Relaxed crystal structures

Hf2O3S (P21/c), relaxed in r2SCAN:
{"group": "P2_1/c", "cell": {"a": 11.475, "b": 5.07, "c": 5.188, "beta": 93.58}, "sites": [["Hf", "4e", 0.1202, 0.9739, 0.6927], ["Hf", "4e", 0.3329, 0.0083, 0.2278], ["O", "4e", 0.0168, 0.7789, 0.3877], ["O", "4e", 0.2163, 0.2412, 0.4396], ["O", "4e", 0.2318, 0.7402, 0.4758], ["S", "4e", 0.429, 0.0045, 0.7401]]}

Hf5O9S (P21/c), relaxed in r2SCAN:
{"group": "P2_1/c", "cell": {"a": 26.775, "b": 5.17, "c": 5.23, "beta": 97.17}, "sites": [["Hf", "4e", 0.0427, 0.0406, 0.2838], ["Hf", "4e", 0.1479, 0.9598, 0.6793], ["Hf", "4e", 0.2335, 0.0383, 0.2462], ["Hf", "4e", 0.3389, 0.967, 0.6395], ["Hf", "4e", 0.4285, 0.0114, 0.2068], ["O", "4e", 0.0099, 0.7419, 0.517], ["O", "4e", 0.0813, 0.1588, 0.6474], ["O", "4e", 0.1093, 0.8414, 0.3155], ["O", "4e", 0.181, 0.2585, 0.4464], ["O", "4e", 0.2004, 0.7433, 0.4801], ["O", "4e", 0.273, 0.1664, 0.6056], ["O", "4e", 0.2993, 0.8372, 0.2796], ["O", "4e", 0.3778, 0.2432, 0.4076], ["O", "4e", 0.3872, 0.7356, 0.4385], ["S", "4e", 0.4699, 0.0122, 0.7305]]}

Hf2O3S (Pcca), relaxed in r2SCAN:
{"group": "Pcca", "cell": {"a": 5.05, "b": 11.421, "c": 5.075}, "sites": [["Hf", "4c", 0, 0.1116, 0.25], ["Hf", "4c", 0, 0.6686, 0.25], ["O", "4d", 0.25, 0, 0.0351], ["O", "8f", 0.2462, 0.221, 0.9806], ["S", "4c", 0, 0.428, 0.25]]}

PbHf2O5 (P-1), relaxed in r2SCAN:
{"group": "P-1", "cell": {"a": 5.246, "b": 5.113, "c": 8.536, "alpha": 93.73, "beta": 73.4, "gamma": 92.78}, "sites": [["Pb", "2i", 0.2483, 0.255, 0.4978], ["Hf", "2i", 0.8861, 0.182, 0.1742], ["Hf", "2i", 0.3801, 0.7457, 0.1409], ["O", "2i", 0.2361, 0.0365, 0.0181], ["O", "2i", 0.3649, 0.5667, 0.8986], ["O", "2i", 0.0499, 0.0019, 0.3329], ["O", "2i", 0.0733, 0.5054, 0.2394], ["O", "2i", 0.5624, -0.0484, 0.3038]]}

Hf2SnO5 (P-1), relaxed in r2SCAN:
{"group": "P-1", "cell": {"a": 5.279, "b": 4.974, "c": 8.437, "alpha": 93.36, "beta": 72.16, "gamma": 91.3}, "sites": [["Sn", "2i", 0.2443, 0.2417, 0.5041], ["Hf", "2i", 0.8747, 0.1925, 0.1754], ["Hf", "2i", 0.3788, 0.7546, 0.1434], ["O", "2i", 0.2355, 0.0496, 0.012], ["O", "2i", 0.4106, 0.5875, 0.8843], ["O", "2i", 0.0411, 0.0231, 0.3409], ["O", "2i", 0.0424, 0.5438, 0.2033], ["O", "2i", 0.5482, 0.953, 0.3231]]}

Hf8O13Se3 (P1), relaxed in r2SCAN:
{"group": "P1", "cell": {"a": 11.855, "b": 5.125, "c": 5.249, "alpha": 90.49, "beta": 94.71, "gamma": 90.32}, "sites": [["Hf", "1a", 0.118, 0.9719, 0.6889], ["Hf", "1a", 0.8834, 0.4689, 0.7981], ["Hf", "1a", 0.8858, 0.0308, 0.2959], ["Hf", "1a", 0.1191, 0.5394, 0.1758], ["Hf", "1a", 0.3299, -0.0169, 0.2904], ["Hf", "1a", 0.6733, 0.5006, 0.2486], ["Hf", "1a", 0.6892, 0.9771, 0.7499], ["Hf", "1a", 0.3189, 0.4288, 0.7048], ["O", "1a", 0.0194, 0.7944, 0.3642], ["O", "1a", 0.9758, 0.304, 0.1186], ["O", "1a", 0.9746, 0.1997, 0.6189], ["O", "1a", 0.0144, 0.717, 0.8634], ["O", "1a", 0.1975, 0.2244, 0.3977], ["O", "1a", 0.7866, 0.7411, 0.0409], ["O", "1a", 0.7922, 0.7537, 0.5422], ["O", "1a", 0.1858, 0.3099, 0.8824], ["O", "1a", 0.2275, 0.7179, 0.4926], ["O", "1a", 0.7704, 0.2366, 0.0069], ["O", "1a", 0.7695, 0.2561, 0.5069], ["O", "1a", 0.2207, 0.8167, 1.0027], ["O", "1a", 0.3785, 0.0765, 0.6582], ["Se", "1a", 0.5666, 0.5178, 0.7311], ["Se", "1a", 0.5679, 0.9908, 0.2348], ["Se", "1a", 0.4188, 0.4811, 0.2033]]}

Hf26O49Se3 (P1), relaxed in r2SCAN:
{"group": "P1", "cell": {"a": 34.622, "b": 5.167, "c": 5.306, "alpha": 90.09, "beta": 94.88, "gamma": 89.44}, "sites": [["Hf", "1a", 0.9639, 0.99, 0.727], ["Hf", "1a", 0.9695, 0.5168, 0.2327], ["Hf", "1a", 0.0357, 0.0249, 0.2785], ["Hf", "1a", 0.0356, 0.4555, 0.7785], ["Hf", "1a", 0.1164, 0.9449, 0.6518], ["Hf", "1a", 0.1164, 0.5233, 0.1515], ["Hf", "1a", 0.1822, 0.0213, 0.1988], ["Hf", "1a", 0.1822, 0.4387, 0.6988], ["Hf", "1a", 0.263, 0.9329, 0.5722], ["Hf", "1a", 0.263, 0.516, 0.0722], ["Hf", "1a", 0.3286, 0.0122, 0.1206], ["Hf", "1a", 0.3286, 0.4286, 0.6207], ["Hf", "1a", 0.4094, 0.9231, 0.4938], ["Hf", "1a", 0.4094, 0.5066, 0.9937], ["Hf", "1a", 0.475, 0.0027, 1.0422], ["Hf", "1a", 0.4749, 0.4189, 0.5422], ["Hf", "1a", 0.5558, 0.9133, 0.4152], ["Hf", "1a", 0.5558, 0.4971, 0.9152], ["Hf", "1a", 0.6214, -0.0066, 0.9633], ["Hf", "1a", 0.6213, 0.4089, 0.4634], ["Hf", "1a", 0.7021, 0.9022, 0.3372], ["Hf", "1a", 0.7023, 0.4891, 0.8352], ["Hf", "1a", 0.7668, -0.0132, 0.8814], ["Hf", "1a", 0.7694, 0.3963, 0.3796], ["Hf", "1a", 0.8489, 0.8526, 0.2216], ["Hf", "1a", 0.8483, 0.4803, 0.7677], ["O", "1a", 0.9989, 0.2631, 0.4838], ["O", "1a", 0.9977, 0.2285, 0.9863], ["O", "1a", 0.0049, 0.7542, 0.5235], ["O", "1a", 0.0065, 0.7311, 0.0286], ["O", "1a", 0.0668, 0.1651, 0.6173], ["O", "1a", 0.0667, 0.3096, 0.1159], ["O", "1a", 0.0847, 0.8029, 0.3155], ["O", "1a", 0.0847, 0.6692, 0.815], ["O", "1a", 0.1416, 0.2377, 0.4059], ["O", "1a", 0.1417, 0.2274, 0.906], ["O", "1a", 0.1564, 0.7238, 0.4426], ["O", "1a", 0.1563, 0.7392, 0.9428], ["O", "1a", 0.2123, 0.1469, 0.5443], ["O", "1a", 0.2123, 0.3089, 0.0442], ["O", "1a", 0.2323, 0.8063, 0.2272], ["O", "1a", 0.2323, 0.6469, 0.7272], ["O", "1a", 0.2879, 0.2298, 0.3282], ["O", "1a", 0.2879, 0.2162, 0.8281], ["O", "1a", 0.3031, 0.7142, 0.3641], ["O", "1a", 0.3031, 0.7297, 0.8641], ["O", "1a", 0.3586, 0.1364, 0.4666], ["O", "1a", 0.3586, 0.3002, 0.9665], ["O", "1a", 0.3788, 0.7978, 0.1479], ["O", "1a", 0.3788, 0.6361, 0.6479], ["O", "1a", 0.4343, 0.2203, 0.2499], ["O", "1a", 0.4343, 0.2064, 0.7498], ["O", "1a", 0.4495, 0.7046, 0.2856], ["O", "1a", 0.4494, 0.72, 0.7856], ["O", "1a", 0.505, 0.127, 0.388], ["O", "1a", 0.505, 0.2904, 0.8879], ["O", "1a", 0.5251, 0.788, 0.0696], ["O", "1a", 0.5251, 0.6266, 0.5695], ["O", "1a", 0.5806, 0.2105, 0.171], ["O", "1a", 0.5808, 0.1968, 0.6713], ["O", "1a", 0.5958, 0.6951, 0.207], ["O", "1a", 0.5958, 0.7102, 0.7073], ["O", "1a", 0.6516, 0.1199, 0.3068], ["O", "1a", 0.6518, 0.2781, 0.8069], ["O", "1a", 0.6715, 0.7773, 0.9915], ["O", "1a", 0.6711, 0.62, 0.4928], ["O", "1a", 0.7278, 0.2009, 0.0917], ["O", "1a", 0.7277, 0.1905, 0.5872], ["O", "1a", 0.7419, 0.6861, 0.1315], ["O", "1a", 0.7417, 0.7014, 0.627], ["O", "1a", 0.8018, 0.1249, 0.2092], ["O", "1a", 0.7989, 0.257, 0.717], ["O", "1a", 0.8117, 0.7355, 0.924], ["O", "1a", 0.8188, 0.6216, 0.4321], ["O", "1a", 0.874, 0.5244, 0.1124], ["Se", "1a", 0.8793, -0.0016, 0.7023], ["Se", "1a", 0.93, -0.0067, 0.2179], ["Se", "1a", 0.9303, 0.497, 0.6947]]}

Hf5O9S (P21/c), relaxed in r2SCAN:
{"group": "P2_1/c", "cell": {"a": 27.213, "b": 5.127, "c": 5.332, "beta": 100.33}, "sites": [["Hf", "4e", 0.0521, 0.9585, 0.7113], ["Hf", "4e", 0.137, 0.0413, 0.2999], ["Hf", "4e", 0.2412, 0.9588, 0.7239], ["Hf", "4e", 0.3269, 0.0383, 0.3112], ["Hf", "4e", 0.4308, 0.9558, 0.7182], ["O", "4e", 0.0124, 0.824, 0.3529], ["O", "4e", 0.085, 0.2562, 0.4818], ["O", "4e", 0.1042, 0.7441, 0.5297], ["O", "4e", 0.1771, 0.1794, 0.6558], ["O", "4e", 0.2012, 0.8216, 0.3663], ["O", "4e", 0.2752, 0.2542, 0.4905], ["O", "4e", 0.2927, 0.7444, 0.5444], ["O", "4e", 0.3681, 0.1875, 0.6611], ["O", "4e", 0.3872, 0.7873, 0.4036], ["S", "4e", 0.4679, 0.0375, 0.2204]]}

Hf5O9S (P21/c), relaxed in r2SCAN:
{"group": "P2_1/c", "cell": {"a": 26.439, "b": 5.199, "c": 5.06, "beta": 89.82}, "sites": [["Hf", "4e", 0.0439, 0.9655, 0.7448], ["Hf", "4e", 0.146, 0.4658, 0.7429], ["Hf", "4e", 0.234, 0.9673, 0.7498], ["Hf", "4e", 0.3361, 0.4738, 0.7575], ["Hf", "4e", 0.4276, 0.9904, 0.7498], ["O", "4e", 0.0086, 0.2612, 0.5022], ["O", "4e", 0.0799, 0.6258, 0.872], ["O", "4e", 0.11, 0.1257, 0.8714], ["O", "4e", 0.1816, 0.7618, 0.4997], ["O", "4e", 0.1984, 0.2599, 0.9939], ["O", "4e", 0.2713, 0.6313, 0.6138], ["O", "4e", 0.2992, 0.1289, 0.6208], ["O", "4e", 0.377, 0.7414, 1.0081], ["O", "4e", 0.3847, 0.269, 0.4973], ["S", "4e", 0.4694, 0.9897, 0.2507]]}

Hf5O9S (Pca21), relaxed in r2SCAN:
{"group": "Pca2_1", "cell": {"a": 5.165, "b": 26.595, "c": 5.232}, "sites": [["Hf", "4a", 0.04, 0.0428, 0.2565], ["Hf", "4a", 0.9598, 0.1481, 0.5795], ["Hf", "4a", 0.0383, 0.2337, 0.0913], ["Hf", "4a", 0.9671, 0.339, 0.4171], ["Hf", "4a", 0.0113, 0.4286, 0.9268], ["O", "4a", 0.7472, 0.0101, 0.5016], ["O", "4a", 0.1623, 0.082, 0.5884], ["O", "4a", 0.839, 0.1092, 0.2424], ["O", "4a", 0.2583, 0.1814, 0.3249], ["O", "4a", 0.7435, 0.2005, 0.3468], ["O", "4a", 0.1676, 0.2733, 0.4242], ["O", "4a", 0.836, 0.2993, 0.0836], ["O", "4a", 0.2432, 0.3779, 0.1601], ["O", "4a", 0.7358, 0.3872, 0.1852], ["S", "4a", 0.0118, 0.4699, 0.4254]]}

Hf5O9S (P-1), relaxed in r2SCAN:
{"group": "P-1", "cell": {"a": 5.133, "b": 5.103, "c": 27.605, "alpha": 89.95, "beta": 87.46, "gamma": 90.79}, "sites": [["Hf", "2i", 0.7289, 0.541, 0.0402], ["Hf", "2i", 0.1619, 0.0405, 0.0558], ["Hf", "2i", 0.6173, 0.9572, 0.1358], ["Hf", "2i", 0.0514, 0.4556, 0.1512], ["Hf", "2i", 0.5063, 0.5374, 0.2321], ["Hf", "2i", 0.9435, 0.0379, 0.2469], ["Hf", "2i", 0.394, 0.9572, 0.3286], ["Hf", "2i", 0.8402, 0.4584, 0.3414], ["Hf", "2i", 0.2953, 0.5026, 0.4252], ["Hf", "2i", 0.7613, 0.0203, 0.4356], ["O", "2i", 0.0449, 0.7544, 0.0048], ["O", "2i", 0.4116, 0.3095, 0.0257], ["O", "2i", 0.4773, 0.8081, 0.0698], ["O", "2i", 0.8481, 0.2535, 0.0908], ["O", "2i", 0.9318, 0.745, 0.1008], ["O", "2i", 0.3046, 0.1913, 0.1212], ["O", "2i", 0.3634, 0.6945, 0.167], ["O", "2i", 0.7371, 0.2418, 0.1868], ["O", "2i", 0.8229, 0.7483, 0.1964], ["O", "2i", 0.2, 0.2964, 0.2152], ["O", "2i", 0.2453, 0.7888, 0.265], ["O", "2i", 0.6339, 0.2511, 0.2825], ["O", "2i", 0.7082, 0.7481, 0.2919], ["O", "2i", 0.102, 0.2073, 0.3083], ["O", "2i", 0.1371, 0.7031, 0.3657], ["O", "2i", 0.5323, 0.2533, 0.3787], ["O", "2i", 0.609, 0.7581, 0.385], ["O", "2i", 1.0141, 0.2493, 0.3967], ["S", "2i", 0.2614, -0.0202, 0.4672], ["S", "2i", 0.7538, 0.5233, 0.472]]}
